Relaxed structures: C2/m TaSb2(001) on F-43m GaN(110)

3 cells of TaSb2(001) on 4 of GaN(110), with [1-10] along [1-1-2]; the film is strained by +1.4% and +0.0% in the plane and −0.4% along its normal. The learned potential PET-MAD placed the film on the substrate, for up to three pairs of terminations. DFT then relaxed up to 6 Å on each side of the interface, with the rest of the substrate held and the rest of the film rigid, and the same atoms of each slab alone.

The interface (48 Ga, 48 N, 24 Sb and 12 Ta atoms), relaxed in r2SCAN+rVV10:
132
Lattice="3.1795 4.4965 0 -9.5386 4.4965 0 0 0 46.08" pbc="T T F"
N -6.356 3.362 7.137
N -3.177 3.362 7.137
N 0.003 3.362 7.137
N -6.356 7.858 7.137
Ga -4.767 2.466 7.365
Ga -1.588 2.466 7.365
Ga 1.592 2.466 7.365
Ga -4.767 6.962 7.365
Ga 0.002 0.015 8.695
N -1.588 1.116 8.735
Ga -6.357 4.512 8.695
Ga -3.178 4.512 8.695
Ga 0.002 4.512 8.695
N -7.947 5.612 8.735
N -4.768 5.612 8.735
N -1.588 5.612 8.735
Ga -4.768 2.258 10.347
Ga -1.589 2.258 10.347
Ga 1.591 2.258 10.347
N -6.358 3.382 10.32
N -3.179 3.382 10.32
N 0.001 3.382 10.32
Ga -4.768 6.754 10.347
N -6.358 7.878 10.32
Ga 0 0 11.913
N -1.59 1.124 11.913
Ga -6.359 4.497 11.913
Ga -3.179 4.497 11.913
Ga 0 4.497 11.913
N -7.949 5.621 11.913
N -4.769 5.621 11.913
N -1.59 5.621 11.913
Ga -4.769 2.248 13.502
Ga -1.59 2.248 13.502
Ga 1.59 2.248 13.502
N -6.359 3.372 13.502
N -3.179 3.372 13.502
N 0 3.372 13.502
Ga -4.769 6.745 13.502
N -6.359 7.869 13.502
Ga 0 0 15.092
N -1.59 1.124 15.092
Ga -6.359 4.497 15.092
Ga -3.179 4.497 15.092
Ga 0 4.497 15.092
N -7.949 5.621 15.092
N -4.769 5.621 15.092
N -1.59 5.621 15.092
Ga -4.769 2.248 16.682
Ga -1.59 2.248 16.682
Ga 1.59 2.248 16.682
N -6.359 3.372 16.682
N -3.179 3.372 16.682
N 0 3.372 16.682
Ga -4.769 6.745 16.682
N -6.359 7.869 16.682
Ga 0 0 18.272
N -1.59 1.124 18.272
Ga -6.359 4.497 18.272
Ga -3.179 4.497 18.272
Ga 0 4.497 18.272
N -7.949 5.621 18.272
N -4.769 5.621 18.272
N -1.59 5.621 18.272
Ga -1.603 2.255 19.849
N -0.003 3.359 19.843
Ga -7.944 6.745 19.841
Ga -4.762 2.252 19.86
N -6.361 3.354 19.852
N -3.183 3.393 19.871
Ga -4.778 6.734 19.878
N -6.359 7.867 19.855
Ga -0.001 0.015 21.43
N -1.61 1.114 21.427
Ga -6.361 4.457 21.438
Ga -0.015 4.492 21.408
N -7.928 5.596 21.408
Ga -3.174 4.532 21.463
N -4.798 5.614 21.508
N -1.575 5.638 21.454
N 0.008 3.266 22.931
Ga -1.634 2.232 23.006
N -6.37 3.279 23.003
N -3.162 3.436 23.042
Ga -7.906 6.738 22.953
N -6.373 7.94 23.034
Ga -4.705 2.229 23.093
Ga -4.844 6.743 23.108
Ga 0.127 4.308 24.488
Ga -6.457 4.23 24.636
N -1.343 5.55 24.611
N -7.932 5.706 24.592
Ga -0.075 0.158 24.736
N -1.716 1.213 24.655
Ga -2.872 4.329 24.791
N -5.158 5.957 24.94
Ta -6.71 6.737 25.915
Ta -3.038 1.817 26.305
Ta -4.84 4.516 26.617
Sb -0.44 3.25 26.964
Sb -7.832 4.481 27.228
Sb -2.543 6.288 27.162
Sb 1.887 4.94 28.388
Sb -3.266 3.414 28.733
Sb -5.482 6.399 28.657
Ta 1.255 2.14 29.071
Ta -0.868 5.173 29.17
Ta -6.14 3.624 29.258
Sb -0.544 3.132 31.159
Sb -7.963 4.63 31.159
Sb -2.664 6.129 31.159
Sb -2.785 1.508 31.646
Sb -4.904 4.506 31.646
Sb -7.024 7.503 31.646
Ta -4.591 2.486 33.626
Ta 0.708 3.985 33.626
Ta -6.711 5.484 33.626
Sb -0.069 1.223 34.185
Sb -2.188 4.22 34.185
Sb -4.308 7.218 34.185
Sb -2.962 1.402 35.814
Sb -5.081 4.4 35.814
Sb -7.201 7.398 35.814
Ta -0.549 3.119 36.321
Ta -7.968 4.617 36.321
Ta -2.669 6.116 36.321
Sb -0.283 1.05 38.349
Sb -2.403 4.048 38.349
Sb -4.522 7.046 38.349
Sb -4.862 2.315 38.98
Sb 0.438 3.814 38.98
Sb -6.981 5.313 38.98

The strained slab of C2/m TaSb2(001) alone (24 Sb and 12 Ta atoms), relaxed in r2SCAN+rVV10:
36
Lattice="3.1795 4.4965 0 -9.5386 4.4965 0 0 0 25.6" pbc="T T F"
Sb -0.507 3.131 6.628
Sb -7.926 4.63 6.627
Sb -2.627 6.128 6.628
Ta -5.117 4.363 6.722
Ta 0.182 5.863 6.722
Ta -7.237 7.362 6.722
Sb -3.304 3.397 8.607
Sb 1.995 4.896 8.606
Sb -5.424 6.394 8.606
Ta 1.226 2.102 9.044
Ta -6.193 3.601 9.044
Ta -0.894 5.1 9.044
Sb -0.589 3.082 11.083
Sb -8.008 4.58 11.083
Sb -2.708 6.079 11.083
Sb -2.829 1.458 11.57
Sb -4.949 4.456 11.57
Sb -7.069 7.453 11.57
Ta -4.636 2.436 13.55
Ta 0.663 3.935 13.55
Ta -6.756 5.434 13.55
Sb -0.113 1.172 14.109
Sb -2.233 4.17 14.109
Sb -4.353 7.168 14.109
Sb -5.126 4.35 15.738
Sb 0.173 5.849 15.738
Sb -7.246 7.347 15.738
Ta -0.594 3.068 16.245
Ta -8.013 4.567 16.245
Ta -2.714 6.066 16.245
Sb -0.328 1 18.273
Sb -2.447 3.998 18.273
Sb -4.567 6.996 18.273
Sb 0.393 3.764 18.904
Sb -7.026 5.263 18.904
Sb -1.727 6.761 18.904

The interface (48 Ga, 48 N, 24 Sb and 12 Ta atoms), relaxed in r2SCAN+rVV10:
132
Lattice="3.1795 4.4965 0 -9.5386 4.4965 0 0 0 46.08" pbc="T T F"
N -6.356 3.362 6.577
N -3.177 3.362 6.577
N 0.003 3.362 6.577
N -6.356 7.858 6.577
Ga -4.767 2.466 6.805
Ga -1.588 2.466 6.805
Ga 1.592 2.466 6.805
Ga -4.767 6.962 6.805
Ga 0.002 0.015 8.134
Ga -6.357 4.512 8.134
Ga -3.178 4.512 8.134
Ga 0.002 4.512 8.134
N -1.588 1.116 8.174
N -7.947 5.612 8.174
N -4.768 5.612 8.174
N -1.588 5.612 8.174
Ga -4.768 2.258 9.786
Ga -1.589 2.258 9.786
Ga 1.591 2.258 9.786
N -6.358 3.382 9.759
N -3.179 3.382 9.759
N 0.001 3.382 9.759
Ga -4.768 6.754 9.786
N -6.358 7.878 9.759
Ga 0 0 11.352
N -1.59 1.124 11.352
Ga -6.359 4.497 11.352
Ga -3.179 4.497 11.352
Ga 0 4.497 11.352
N -7.949 5.621 11.352
N -4.769 5.621 11.352
N -1.59 5.621 11.352
Ga -4.769 2.248 12.942
Ga -1.59 2.248 12.942
Ga 1.59 2.248 12.942
N -6.359 3.372 12.942
N -3.179 3.372 12.942
N 0 3.372 12.942
Ga -4.769 6.745 12.942
N -6.359 7.869 12.942
Ga 0 0 14.532
N -1.59 1.124 14.532
Ga -6.359 4.497 14.532
Ga -3.179 4.497 14.532
Ga 0 4.497 14.532
N -7.949 5.621 14.532
N -4.769 5.621 14.532
N -1.59 5.621 14.532
Ga -4.769 2.248 16.122
Ga -1.59 2.248 16.122
Ga 1.59 2.248 16.122
N -6.359 3.372 16.122
N -3.179 3.372 16.122
N 0 3.372 16.122
Ga -4.769 6.745 16.122
N -6.359 7.869 16.122
Ga 0 0 17.711
N -1.59 1.124 17.711
Ga -6.359 4.497 17.711
Ga -3.179 4.497 17.711
Ga 0 4.497 17.711
N -7.949 5.621 17.711
N -4.769 5.621 17.711
N -1.59 5.621 17.711
Ga -4.766 2.247 19.303
Ga -1.59 2.249 19.296
Ga 1.593 2.255 19.286
N -6.354 3.366 19.287
N -3.179 3.376 19.307
N -0.002 3.372 19.294
Ga -4.767 6.746 19.299
N -6.356 7.87 19.299
Ga 0.005 0.007 20.884
N -1.59 1.12 20.867
Ga -6.339 4.498 20.853
Ga -3.185 4.501 20.9
Ga -0.002 4.509 20.868
N -7.934 5.615 20.867
N -4.764 5.632 20.885
N -1.593 5.626 20.909
Ga 1.592 2.28 22.411
N -0.014 3.341 22.428
N -6.345 3.371 22.449
Ga -4.754 2.244 22.51
Ga -1.602 2.228 22.488
N -3.173 3.373 22.496
Ga -4.748 6.746 22.516
N -6.337 7.876 22.482
Ga -6.34 4.656 23.893
N -1.622 1.119 24.017
Ga 0.091 4.439 23.992
N -8.002 5.697 24.036
Ga -0.074 0.057 24.068
Ga -3.207 4.516 24.094
N -1.524 5.537 24.128
N -4.738 5.615 24.069
Sb 1.778 2.628 25.698
Sb -3.762 2.154 25.794
Sb -6.83 3.402 26.083
Ta -0.082 3.991 27.79
Ta -7.515 5.384 27.978
Ta -2.184 6.922 28.079
Sb -0.834 1.189 28.162
Sb -2.916 4.161 28.294
Sb -5.194 7.06 28.463
Sb 1.529 2.907 29.931
Sb -0.492 5.799 30.011
Sb -5.861 4.335 30.087
Ta -1.285 3.047 30.47
Ta -8.75 4.626 30.474
Ta -3.42 6.031 30.524
Sb -1.012 1.043 32.508
Sb -3.131 4.041 32.508
Sb -5.251 7.039 32.508
Sb -0.073 3.916 32.995
Sb -7.492 5.415 32.995
Sb -2.192 6.914 32.995
Ta 0.248 1.905 34.993
Ta -7.171 3.404 34.993
Ta -1.872 4.903 34.993
Sb -2.659 2.094 35.432
Sb -4.778 5.092 35.432
Sb -6.898 8.09 35.432
Sb -0.171 3.858 37.227
Sb -7.59 5.356 37.227
Sb -2.29 6.855 37.227
Ta -0.997 1.023 37.486
Ta -3.117 4.021 37.486
Ta -5.237 7.019 37.486
Sb -1.753 2.73 39.543
Sb -3.873 5.728 39.543
Sb -5.993 8.726 39.543

The strained slab of C2/m TaSb2(001) alone (24 Sb and 12 Ta atoms), relaxed in r2SCAN+rVV10:
36
Lattice="3.1795 4.4965 0 -9.5386 4.4965 0 0 0 26.88" pbc="T T F"
Sb 0.464 2.273 6.649
Sb -6.748 3.558 6.662
Sb -0.182 6.075 6.738
Ta -0.114 4.065 8.635
Ta -7.547 5.421 8.606
Ta -2.091 6.839 8.622
Sb -0.901 1.143 9.029
Sb -2.951 4.143 9.049
Sb -5.141 7.074 8.962
Sb 1.577 2.873 10.678
Sb -5.824 4.329 10.665
Sb -0.557 5.845 10.818
Ta -8.666 4.577 11.128
Ta -1.313 3.083 11.204
Ta -3.419 6.072 11.182
Sb -0.996 1.05 13.188
Sb -3.116 4.047 13.188
Sb -5.236 7.045 13.188
Sb -0.057 3.922 13.675
Sb -7.476 5.421 13.675
Sb -2.177 6.92 13.675
Ta 0.263 1.912 15.673
Ta -7.156 3.41 15.673
Ta -1.856 4.909 15.673
Sb -2.643 2.1 16.112
Sb -4.763 5.098 16.112
Sb -6.883 8.096 16.112
Sb -0.156 3.864 17.906
Sb -7.574 5.362 17.906
Sb -2.275 6.861 17.906
Ta -0.982 1.029 18.166
Ta -3.102 4.027 18.166
Ta -5.221 7.025 18.166
Sb -1.738 2.736 20.223
Sb -3.858 5.734 20.223
Sb -5.978 8.732 20.223
